Relaxed crystal structures

TiV2Mn2 (P4/nmm), relaxed in r2SCAN:
{"group": "P4/nmm", "origin": 2, "cell": {"a": 2.98, "c": 15.564}, "sites": [["V", "2c", 0.25, 0.25, 0.0487], ["Mn", "2c", 0.25, 0.25, 0.8575], ["V", "2c", 0.25, 0.25, 0.2397], ["Mn", "2c", 0.25, 0.25, 0.6699], ["Ti", "2c", 0.25, 0.25, 0.4375]]}

Mn2FeSi (P4/nmm), relaxed in r2SCAN:
{"group": "P4/nmm", "origin": 2, "cell": {"a": 4.095, "c": 5.68}, "sites": [["Mn", "2a", 0.75, 0.25, 0], ["Fe", "2b", 0.75, 0.25, 0.5], ["Mn", "2c", 0.25, 0.25, 0.2555], ["Si", "2c", 0.25, 0.25, 0.7156]]}

V2Mn2Fe (P4/nmm), relaxed in r2SCAN:
{"group": "P4/nmm", "origin": 2, "cell": {"a": 3.013, "c": 14.834}, "sites": [["Mn", "2c", 0.25, 0.25, 0.0621], ["V", "2c", 0.25, 0.25, 0.8459], ["Mn", "2c", 0.25, 0.25, 0.256], ["V", "2c", 0.25, 0.25, 0.6413], ["Fe", "2c", 0.25, 0.25, 0.4514]]}

V3Mn2 (P4/nmm), relaxed in r2SCAN:
{"group": "P4/nmm", "origin": 2, "cell": {"a": 3.002, "c": 14.797}, "sites": [["Mn", "2c", 0.25, 0.25, 0.0529], ["V", "2c", 0.25, 0.25, 0.8512], ["Mn", "2c", 0.25, 0.25, 0.249], ["V", "2c", 0.25, 0.25, 0.6499], ["V", "2c", 0.25, 0.25, 0.4513]]}

TiVMn3 (P4/nmm), relaxed in r2SCAN:
{"group": "P4/nmm", "origin": 2, "cell": {"a": 3.054, "c": 15.065}, "sites": [["Mn", "2c", 0.25, 0.25, 0.0517], ["V", "2c", 0.25, 0.25, 0.8541], ["Mn", "2c", 0.25, 0.25, 0.2423], ["Ti", "2c", 0.25, 0.25, 0.6533], ["Mn", "2c", 0.25, 0.25, 0.4496]]}

TiVMn3 (P4/nmm), relaxed in PBE:
{"group": "P4/nmm", "origin": 2, "cell": {"a": 2.889, "c": 14.583}, "sites": [["Mn", "2c", 0.25, 0.25, 0.048], ["V", "2c", 0.25, 0.25, 0.8529], ["Mn", "2c", 0.25, 0.25, 0.2423], ["Ti", "2c", 0.25, 0.25, 0.6536], ["Mn", "2c", 0.25, 0.25, 0.4551]]}

MnAlSi (P4/nmm), relaxed in PBE:
{"group": "P4/nmm", "origin": 2, "cell": {"a": 3.822, "c": 5.761}, "sites": [["Mn", "2a", 0.75, 0.25, 0], ["Al", "2c", 0.25, 0.25, 0.307], ["Si", "2c", 0.25, 0.25, 0.7411]]}
